Relaxed structures from a DFT study of Co on Ir's site at the antiphase boundary on (110) in IrAl (Pm-3m)

They can include metastable forms and reference structures, such as a clean host or a free molecule. Learned potentials proposed many of the starting structures, and made any amorphous part.

A guest at one site (Al66CoIr65, net moment 1.6 μB), relaxed in r2SCAN:
132
Lattice="0 8.4674 0 -8.9811 0 0 -1.4968 0.7234 23.4705" pbc="T T T"
Ir -8.972 1.733 0.915
Ir -5.984 1.734 0.923
Ir -2.996 1.733 0.915
Al -1.493 3.846 0.923
Al -7.478 3.85 0.929
Al -4.49 3.85 0.929
Ir -8.98 5.967 0.926
Ir -5.984 5.967 0.95
Ir -2.988 5.967 0.926
Al -7.478 8.082 0.929
Al -4.49 8.083 0.929
Al -1.493 8.087 0.922
Al -7.481 1.729 3.048
Al -4.488 1.729 3.048
Al -1.494 1.729 3.04
Ir -8.979 3.846 3.031
Ir -5.984 3.841 3.041
Ir -2.99 3.846 3.031
Ir -8.979 8.081 3.031
Ir -5.984 8.086 3.04
Ir -2.99 8.081 3.031
Al -7.48 5.962 3.054
Al -4.488 5.962 3.054
Al -1.494 5.962 3.051
Ir -8.979 1.721 5.138
Ir -5.985 1.721 5.144
Ir -2.99 1.721 5.138
Ir -8.979 5.955 5.141
Ir -5.985 5.955 5.143
Ir -2.991 5.955 5.141
Al -7.482 3.835 5.177
Al -4.487 3.835 5.177
Al -1.494 3.836 5.175
Al -7.482 8.071 5.177
Al -4.487 8.071 5.177
Al -1.494 8.071 5.175
Ir -8.979 3.819 7.242
Ir -5.984 3.82 7.244
Ir -2.991 3.818 7.242
Ir -8.979 8.052 7.242
Ir -5.984 8.052 7.244
Ir -2.991 8.052 7.242
Al -7.481 1.706 7.313
Al -4.487 1.707 7.314
Al -1.494 1.706 7.313
Al -7.482 5.94 7.315
Al -4.487 5.94 7.316
Al -1.494 5.94 7.315
Ir -8.978 1.586 9.364
Ir -5.984 1.585 9.364
Ir -2.991 1.585 9.365
Al -7.482 3.741 9.448
Ir -8.98 5.819 9.365
Ir -5.985 5.819 9.366
Ir -2.991 5.819 9.366
Al -7.482 7.975 9.449
Al -1.495 7.975 9.45
Al -4.488 3.74 9.451
Al -1.495 3.74 9.451
Al -4.488 7.974 9.45
Al -8.977 0.449 11.657
Al -5.982 0.449 11.657
Al -2.989 0.448 11.659
Ir -7.479 2.6 11.735
Ir -4.484 2.602 11.741
Ir -1.493 2.602 11.741
Al -8.977 4.681 11.658
Al -5.982 4.68 11.658
Al -2.989 4.681 11.659
Ir -7.48 6.837 11.736
Ir -4.486 6.836 11.739
Ir -1.493 6.837 11.739
Al -8.977 2.484 13.795
Al -5.983 2.484 13.794
Al -2.989 2.483 13.803
Al -8.976 6.717 13.79
Al -5.984 6.717 13.79
Al -2.989 6.718 13.793
Ir -7.48 4.6 13.852
Ir -4.485 4.604 13.862
Ir -1.493 4.604 13.862
Ir -7.48 8.843 13.852
Ir -4.486 8.839 13.862
Ir -1.493 8.839 13.862
Al -8.974 4.589 15.927
Al -5.986 4.589 15.927
Al -2.989 4.584 15.935
Ir -7.48 6.703 15.937
Al -8.974 8.821 15.928
Al -5.986 8.821 15.928
Al -2.989 8.825 15.935
Ir -7.48 2.47 15.962
Ir -4.492 2.47 15.972
Ir -1.486 2.47 15.972
Ir -4.483 6.704 15.96
Ir -1.495 6.703 15.96
Al -8.972 6.697 18.045
Al -5.988 6.696 18.045
Al -8.941 2.462 18.096
Al -6.02 2.462 18.096
Al -2.99 2.463 18.057
Ir -7.48 4.587 18.057
Ir -4.49 4.579 18.069
Ir -1.49 4.579 18.07
Al -2.99 6.696 18.056
Ir -7.48 8.803 18.058
Ir -4.489 8.811 18.069
Ir -1.491 8.811 18.069
Co -7.48 2.458 20.169
Ir -4.491 2.459 20.176
Ir -1.489 2.459 20.176
Al -8.94 4.532 20.167
Al -6.021 4.532 20.166
Al -2.99 4.579 20.166
Ir -7.48 6.692 20.175
Ir -4.498 6.692 20.176
Ir -1.482 6.693 20.176
Al -2.99 8.807 20.167
Al -8.939 8.855 20.166
Al -6.022 8.855 20.166
Al -8.939 2.458 22.232
Al -6.022 2.458 22.232
Al -2.99 2.458 22.274
Ir -7.48 4.583 22.296
Ir -4.489 4.576 22.285
Ir -1.491 4.576 22.285
Al -8.972 6.692 22.285
Al -5.989 6.692 22.285
Al -2.99 6.692 22.274
Ir -7.48 8.801 22.296
Ir -4.489 8.808 22.284
Ir -1.491 8.808 22.285

A guest at one site (Al66CoIr65, net moment 0.8 μB), relaxed in r2SCAN:
132
Lattice="0 8.4674 0 -8.9811 0 0 -1.4968 0.7234 23.4705" pbc="T T T"
Ir -8.978 1.733 0.928
Ir -5.984 1.734 0.928
Ir -2.991 1.733 0.927
Al -7.481 3.85 0.937
Al -4.487 3.85 0.937
Al -1.494 3.849 0.937
Ir -8.978 5.967 0.928
Ir -5.984 5.967 0.928
Ir -2.991 5.967 0.928
Al -7.481 8.083 0.937
Al -4.487 8.084 0.937
Al -1.494 8.084 0.937
Ir -8.978 3.847 3.038
Ir -5.985 3.847 3.038
Ir -2.991 3.846 3.037
Ir -8.978 8.08 3.038
Ir -5.985 8.08 3.038
Ir -2.991 8.08 3.038
Al -7.482 1.728 3.062
Al -4.488 1.728 3.062
Al -1.494 1.728 3.062
Al -7.482 5.963 3.062
Al -4.487 5.962 3.062
Al -1.495 5.962 3.062
Ir -8.979 1.72 5.149
Ir -5.986 1.72 5.149
Ir -2.991 1.721 5.147
Ir -8.978 5.956 5.149
Ir -5.985 5.956 5.149
Ir -2.992 5.954 5.147
Al -7.482 3.835 5.188
Al -4.488 3.836 5.186
Al -1.494 3.836 5.186
Al -7.482 8.072 5.188
Al -4.488 8.07 5.188
Al -1.494 8.07 5.188
Ir -2.992 3.819 7.247
Ir -2.991 8.05 7.249
Al -7.482 1.708 7.339
Al -4.488 1.706 7.327
Al -1.494 1.706 7.327
Ir -8.981 3.816 7.251
Ir -5.984 3.816 7.251
Al -7.482 5.938 7.323
Al -4.491 5.94 7.328
Al -1.491 5.94 7.327
Ir -8.976 8.057 7.258
Ir -5.988 8.057 7.258
Ir -8.985 1.604 9.398
Ir -5.979 1.603 9.399
Ir -2.991 1.581 9.375
Ir -8.967 5.812 9.376
Ir -5.998 5.812 9.377
Ir -2.991 5.821 9.37
Al -7.482 3.721 9.461
Al -4.483 3.745 9.456
Al -1.501 3.744 9.457
Al -7.482 7.991 9.46
Al -4.492 7.973 9.455
Al -1.491 7.972 9.455
Al -2.988 0.434 11.654
Al -8.979 0.456 11.662
Al -5.98 0.456 11.662
Co -7.479 2.571 11.712
Ir -4.48 2.6 11.729
Ir -1.497 2.6 11.732
Al -8.954 4.642 11.66
Al -6.004 4.642 11.66
Al -2.989 4.684 11.654
Ir -7.479 6.838 11.732
Ir -4.492 6.83 11.738
Ir -1.484 6.83 11.738
Al -8.957 2.489 13.735
Al -6.001 2.489 13.735
Al -2.989 2.481 13.788
Ir -7.479 4.585 13.831
Al -8.972 6.717 13.781
Al -5.987 6.717 13.781
Al -2.989 6.716 13.779
Ir -7.479 8.862 13.83
Ir -4.488 4.601 13.851
Ir -1.489 4.601 13.851
Ir -4.486 8.84 13.855
Ir -1.491 8.839 13.855
Ir -7.479 2.471 15.946
Al -8.973 4.588 15.911
Al -5.985 4.588 15.911
Al -2.989 4.588 15.914
Ir -7.479 6.712 15.949
Al -8.975 8.826 15.912
Al -5.984 8.826 15.912
Al -2.989 8.824 15.917
Ir -4.489 2.471 15.95
Ir -1.488 2.471 15.951
Ir -4.486 6.704 15.953
Ir -1.491 6.704 15.953
Al -8.976 2.465 18.036
Al -5.984 2.465 18.036
Al -2.989 2.465 18.034
Al -8.977 6.7 18.039
Al -5.983 6.7 18.039
Al -2.989 6.698 18.039
Ir -7.48 4.582 18.059
Ir -4.487 4.581 18.062
Ir -1.492 4.581 18.062
Ir -7.48 8.817 18.064
Ir -4.487 8.814 18.063
Ir -1.492 8.814 18.063
Ir -7.48 2.463 20.173
Ir -4.487 2.461 20.171
Ir -1.493 2.461 20.171
Al -8.977 4.578 20.163
Al -5.983 4.578 20.163
Al -2.99 4.578 20.162
Ir -7.48 6.694 20.172
Ir -4.487 6.694 20.173
Ir -1.493 6.694 20.173
Al -8.977 8.813 20.163
Al -5.983 8.812 20.163
Al -2.99 8.812 20.163
Al -8.978 2.459 22.285
Al -5.984 2.459 22.285
Al -2.99 2.459 22.285
Ir -7.481 4.577 22.285
Ir -4.487 4.576 22.285
Ir -1.493 4.576 22.285
Al -8.978 6.693 22.285
Al -5.984 6.693 22.285
Al -2.99 6.693 22.285
Ir -7.481 8.81 22.285
Ir -4.487 8.809 22.285
Ir -1.493 8.809 22.285

A guest at one site (Al66CoIr65, net moment 0.6 μB), relaxed in r2SCAN:
132
Lattice="0 8.4674 0 -8.9811 0 0 -1.4968 0.7234 23.4705" pbc="T T T"
Ir -8.978 1.733 0.925
Ir -5.984 1.733 0.926
Ir -2.99 1.733 0.925
Al -7.481 3.849 0.934
Al -4.487 3.849 0.934
Al -1.494 3.849 0.934
Ir -8.978 5.967 0.925
Ir -5.984 5.966 0.925
Ir -2.99 5.967 0.925
Al -7.481 8.083 0.934
Al -4.487 8.083 0.934
Al -1.494 8.083 0.934
Ir -8.978 3.846 3.034
Ir -5.984 3.846 3.034
Ir -2.991 3.846 3.034
Ir -8.978 8.079 3.034
Ir -5.984 8.08 3.034
Ir -2.991 8.079 3.034
Al -7.481 1.728 3.058
Al -4.487 1.727 3.058
Al -1.494 1.728 3.058
Al -7.481 5.962 3.058
Al -4.488 5.962 3.058
Al -1.494 5.962 3.058
Ir -8.978 1.72 5.143
Ir -5.985 1.72 5.143
Ir -2.991 1.72 5.144
Ir -8.979 5.954 5.143
Ir -5.984 5.954 5.143
Ir -2.991 5.954 5.143
Al -7.481 3.836 5.182
Al -4.487 3.836 5.182
Al -1.495 3.835 5.182
Al -7.482 8.069 5.183
Al -4.488 8.069 5.184
Al -1.494 8.07 5.184
Ir -8.979 3.818 7.244
Ir -5.984 3.818 7.244
Ir -2.991 3.817 7.246
Ir -8.979 8.051 7.247
Ir -5.985 8.051 7.247
Ir -2.991 8.052 7.248
Al -7.482 1.704 7.321
Al -4.489 1.705 7.323
Al -1.493 1.705 7.323
Al -7.482 5.94 7.32
Al -4.486 5.94 7.321
Al -1.496 5.94 7.321
Ir -8.975 1.587 9.372
Ir -5.989 1.585 9.371
Ir -2.992 1.586 9.371
Al -7.482 3.744 9.442
Ir -8.983 5.818 9.366
Ir -5.981 5.818 9.366
Ir -2.991 5.82 9.372
Al -4.488 3.739 9.456
Al -1.495 3.739 9.456
Al -7.482 7.971 9.457
Al -4.491 7.978 9.459
Al -1.491 7.978 9.459
Al -8.952 0.448 11.683
Al -6.007 0.448 11.683
Al -2.989 0.449 11.659
Ir -7.48 2.596 11.743
Ir -4.49 2.599 11.745
Ir -1.488 2.6 11.745
Al -8.983 4.683 11.66
Al -5.976 4.682 11.661
Al -2.989 4.681 11.661
Ir -4.495 6.841 11.743
Ir -1.483 6.842 11.744
Ir -7.48 6.835 11.753
Al -8.954 2.454 13.79
Al -6.005 2.454 13.79
Al -2.989 2.487 13.787
Al -8.953 6.747 13.791
Al -6.006 6.747 13.791
Al -2.989 6.713 13.785
Ir -7.48 4.603 13.858
Ir -4.493 4.606 13.859
Ir -1.485 4.606 13.859
Co -7.479 8.83 13.853
Ir -4.497 8.838 13.859
Ir -1.481 8.839 13.86
Ir -7.48 2.463 15.948
Al -8.975 4.589 15.919
Al -5.984 4.589 15.919
Al -2.989 4.589 15.915
Ir -7.48 6.712 15.948
Al -8.948 8.822 15.881
Al -6.012 8.822 15.88
Al -2.989 8.823 15.916
Ir -4.489 2.468 15.955
Ir -1.49 2.468 15.955
Ir -4.488 6.707 15.955
Ir -1.49 6.707 15.955
Al -8.976 2.463 18.039
Al -5.984 2.463 18.039
Al -2.989 2.462 18.037
Al -8.976 6.699 18.039
Al -5.984 6.699 18.039
Al -2.989 6.7 18.037
Ir -7.48 4.582 18.07
Ir -4.486 4.579 18.063
Ir -1.493 4.58 18.063
Ir -7.48 8.813 18.059
Ir -4.49 8.813 18.058
Ir -1.489 8.813 18.058
Ir -7.48 2.458 20.174
Ir -4.487 2.46 20.172
Ir -1.493 2.46 20.172
Al -8.977 4.577 20.163
Al -5.983 4.577 20.163
Al -2.99 4.577 20.162
Ir -7.48 6.696 20.175
Ir -4.487 6.693 20.172
Ir -1.493 6.693 20.172
Al -8.977 8.811 20.16
Al -5.983 8.811 20.16
Al -2.99 8.811 20.155
Al -8.978 2.458 22.284
Al -5.983 2.458 22.283
Al -2.99 2.458 22.283
Ir -7.481 4.575 22.284
Ir -4.487 4.575 22.284
Ir -1.493 4.575 22.284
Al -8.978 6.692 22.284
Al -5.983 6.692 22.284
Al -2.99 6.692 22.283
Ir -7.481 8.809 22.285
Ir -4.487 8.809 22.283
Ir -1.494 8.809 22.282

A guest at one site (Al66CoIr65, net moment 1 μB), relaxed in r2SCAN:
132
Lattice="0 8.4674 0 -8.9811 0 0 -1.4968 0.7234 23.4705" pbc="T T T"
Ir -8.978 1.733 0.922
Ir -5.984 1.733 0.927
Ir -2.99 1.733 0.923
Al -7.481 3.848 0.933
Al -4.487 3.848 0.933
Al -1.493 3.849 0.931
Ir -8.978 5.967 0.924
Ir -5.984 5.967 0.926
Ir -2.99 5.967 0.924
Al -7.481 8.084 0.933
Al -4.487 8.084 0.933
Al -1.493 8.083 0.931
Ir -8.978 3.846 3.033
Ir -5.984 3.846 3.034
Ir -2.99 3.846 3.033
Ir -8.978 8.079 3.032
Ir -5.984 8.079 3.034
Ir -2.99 8.079 3.033
Al -7.481 1.728 3.056
Al -4.487 1.728 3.056
Al -1.494 1.728 3.055
Al -7.481 5.961 3.056
Al -4.487 5.961 3.056
Al -1.494 5.961 3.056
Ir -8.978 1.72 5.141
Ir -5.985 1.72 5.142
Ir -2.991 1.719 5.142
Ir -8.978 5.954 5.141
Ir -5.984 5.953 5.142
Ir -2.991 5.953 5.142
Al -7.481 3.835 5.182
Al -4.487 3.835 5.182
Al -1.494 3.835 5.181
Al -7.481 8.069 5.181
Al -4.487 8.069 5.181
Al -1.494 8.069 5.181
Ir -8.979 3.817 7.244
Ir -5.984 3.817 7.244
Ir -2.991 3.816 7.245
Ir -8.979 8.051 7.244
Ir -5.984 8.051 7.244
Ir -2.991 8.051 7.245
Al -7.482 1.705 7.319
Al -4.487 1.705 7.32
Al -1.494 1.705 7.32
Al -7.481 5.938 7.317
Al -4.486 5.938 7.318
Al -1.495 5.938 7.319
Ir -8.979 1.585 9.368
Ir -5.986 1.584 9.368
Ir -2.991 1.585 9.37
Ir -8.98 5.817 9.363
Ir -5.982 5.815 9.362
Ir -2.991 5.816 9.369
Al -7.482 7.973 9.445
Al -7.482 3.739 9.455
Al -4.487 3.737 9.458
Al -1.495 3.738 9.458
Al -4.487 7.973 9.454
Al -1.495 7.973 9.454
Al -8.977 0.448 11.66
Al -5.982 0.448 11.66
Al -2.989 0.451 11.664
Ir -7.48 2.603 11.748
Al -8.979 4.681 11.657
Al -5.98 4.68 11.657
Al -2.989 4.678 11.665
Ir -7.48 6.828 11.724
Ir -4.486 6.836 11.741
Ir -1.492 6.836 11.742
Ir -4.494 2.601 11.753
Ir -1.485 2.602 11.752
Al -8.952 2.482 13.826
Al -6.008 2.482 13.826
Al -2.989 2.486 13.795
Al -8.975 6.72 13.788
Al -5.984 6.72 13.787
Al -2.989 6.718 13.795
Ir -7.48 4.61 13.858
Ir -4.491 4.605 13.864
Ir -1.488 4.605 13.865
Ir -7.48 8.836 13.856
Ir -4.488 8.841 13.864
Ir -1.491 8.841 13.864
Co -7.48 2.469 15.947
Al -8.948 4.554 15.925
Al -6.012 4.553 15.925
Al -2.99 4.594 15.923
Al -2.989 8.819 15.925
Al -8.945 8.861 15.922
Al -6.015 8.861 15.922
Ir -4.494 2.471 15.96
Ir -1.484 2.472 15.96
Ir -7.48 6.705 15.958
Ir -4.496 6.706 15.96
Ir -1.483 6.706 15.96
Al -8.944 2.464 17.998
Al -6.016 2.464 17.998
Al -2.989 2.464 18.038
Al -8.973 6.699 18.044
Al -5.987 6.699 18.044
Al -2.99 6.698 18.036
Ir -7.48 4.58 18.066
Ir -4.489 4.579 18.064
Ir -1.49 4.579 18.064
Ir -7.48 8.815 18.065
Ir -4.49 8.815 18.064
Ir -1.49 8.816 18.064
Ir -7.48 2.46 20.17
Ir -4.492 2.46 20.166
Ir -1.488 2.46 20.166
Al -8.975 4.578 20.161
Al -5.986 4.578 20.161
Al -2.99 4.575 20.157
Ir -7.48 6.695 20.19
Ir -4.486 6.694 20.173
Ir -1.494 6.694 20.173
Al -8.975 8.811 20.161
Al -5.985 8.811 20.161
Al -2.99 8.814 20.156
Al -8.977 2.458 22.279
Al -5.984 2.458 22.279
Al -2.99 2.458 22.272
Ir -7.481 4.571 22.289
Ir -4.486 4.575 22.283
Ir -1.494 4.575 22.283
Al -8.977 6.692 22.283
Al -5.984 6.692 22.283
Al -2.99 6.692 22.281
Ir -7.481 8.814 22.289
Ir -4.486 8.809 22.283
Ir -1.494 8.809 22.283

A guest at one site (Al66CoIr65, net moment 1.6 μB), relaxed in r2SCAN:
132
Lattice="0 8.4674 0 -8.9811 0 0 -1.4968 0.7234 23.4705" pbc="T T T"
Ir -8.975 1.734 0.925
Ir -5.984 1.742 0.936
Ir -2.992 1.734 0.925
Al -7.476 3.849 0.935
Al -4.492 3.849 0.935
Al -1.493 3.849 0.923
Ir -8.975 5.965 0.925
Ir -5.984 5.958 0.937
Ir -2.993 5.965 0.925
Al -7.443 8.083 0.882
Al -4.525 8.083 0.882
Al -1.493 8.083 0.923
Al -1.494 1.725 3.044
Ir -8.981 3.847 3.034
Ir -2.988 3.847 3.034
Al -1.494 5.966 3.044
Ir -8.972 8.08 3.023
Ir -5.984 8.081 3.032
Ir -2.996 8.08 3.023
Al -7.478 1.729 3.051
Al -4.49 1.729 3.05
Ir -5.984 3.846 3.058
Al -7.478 5.961 3.051
Al -4.49 5.961 3.051
Ir -8.979 1.721 5.139
Ir -5.985 1.716 5.149
Ir -2.99 1.72 5.139
Ir -8.979 5.955 5.139
Ir -5.985 5.96 5.149
Ir -2.99 5.955 5.139
Al -7.481 3.837 5.177
Al -4.488 3.837 5.177
Al -1.494 3.836 5.174
Al -7.481 8.07 5.171
Al -4.488 8.07 5.171
Al -1.494 8.071 5.163
Ir -8.979 3.819 7.242
Ir -5.985 3.819 7.245
Ir -2.991 3.819 7.242
Ir -8.98 8.053 7.24
Ir -5.985 8.054 7.246
Ir -2.99 8.053 7.24
Al -7.481 1.706 7.313
Al -4.487 1.706 7.313
Al -1.494 1.706 7.311
Al -7.482 5.942 7.312
Al -4.487 5.942 7.312
Al -1.494 5.941 7.311
Ir -8.979 1.587 9.364
Ir -5.984 1.587 9.366
Ir -2.99 1.586 9.364
Al -7.482 3.742 9.447
Al -4.488 3.742 9.447
Al -1.495 3.742 9.447
Ir -8.979 5.821 9.363
Ir -5.985 5.82 9.365
Ir -2.991 5.82 9.364
Al -7.482 7.976 9.446
Al -4.488 7.975 9.447
Al -1.495 7.976 9.446
Al -8.977 0.449 11.655
Al -5.982 0.448 11.656
Al -2.989 0.449 11.656
Ir -7.479 2.604 11.737
Ir -4.485 2.604 11.738
Ir -1.492 2.604 11.737
Al -8.977 4.683 11.654
Al -5.982 4.683 11.655
Al -2.989 4.682 11.655
Ir -7.48 6.837 11.735
Ir -4.486 6.837 11.738
Ir -1.493 6.838 11.737
Al -8.977 2.483 13.789
Al -5.983 2.483 13.79
Al -2.989 2.483 13.791
Al -8.977 6.719 13.788
Al -5.983 6.719 13.788
Al -2.989 6.718 13.791
Ir -7.48 4.605 13.857
Ir -4.486 4.605 13.859
Ir -1.493 4.605 13.859
Ir -7.48 8.838 13.856
Ir -4.485 8.839 13.862
Ir -1.493 8.839 13.862
Al -8.976 4.588 15.925
Al -5.984 4.588 15.925
Al -2.989 4.588 15.928
Al -8.976 8.822 15.93
Al -5.983 8.822 15.93
Al -2.989 8.821 15.938
Ir -7.48 2.464 15.953
Ir -4.485 2.469 15.962
Ir -1.493 2.469 15.962
Ir -7.48 6.709 15.953
Ir -4.486 6.704 15.962
Ir -1.493 6.704 15.962
Ir -7.48 4.578 18.043
Al -8.974 2.463 18.051
Al -5.986 2.463 18.051
Al -2.99 2.458 18.058
Ir -4.484 4.578 18.068
Ir -1.496 4.578 18.068
Al -8.974 6.695 18.051
Al -5.986 6.695 18.051
Al -2.99 6.7 18.057
Ir -7.48 8.811 18.07
Ir -4.493 8.811 18.079
Ir -1.487 8.812 18.079
Ir -7.481 2.467 20.165
Ir -4.49 2.459 20.177
Ir -1.491 2.459 20.177
Al -8.972 4.575 20.167
Al -5.989 4.575 20.167
Al -2.99 4.575 20.178
Ir -7.481 6.682 20.165
Ir -4.489 6.69 20.177
Ir -1.491 6.69 20.177
Al -8.94 8.809 20.22
Al -6.021 8.809 20.219
Al -2.99 8.809 20.179
Al -8.939 2.412 22.286
Al -6.022 2.412 22.286
Al -2.99 2.46 22.286
Ir -7.481 4.574 22.286
Ir -4.498 4.574 22.286
Ir -1.482 4.574 22.286
Al -8.939 6.736 22.286
Al -6.022 6.736 22.286
Al -2.99 6.688 22.286
Co -7.481 8.808 22.286
Ir -4.491 8.807 22.286
Ir -1.489 8.808 22.286
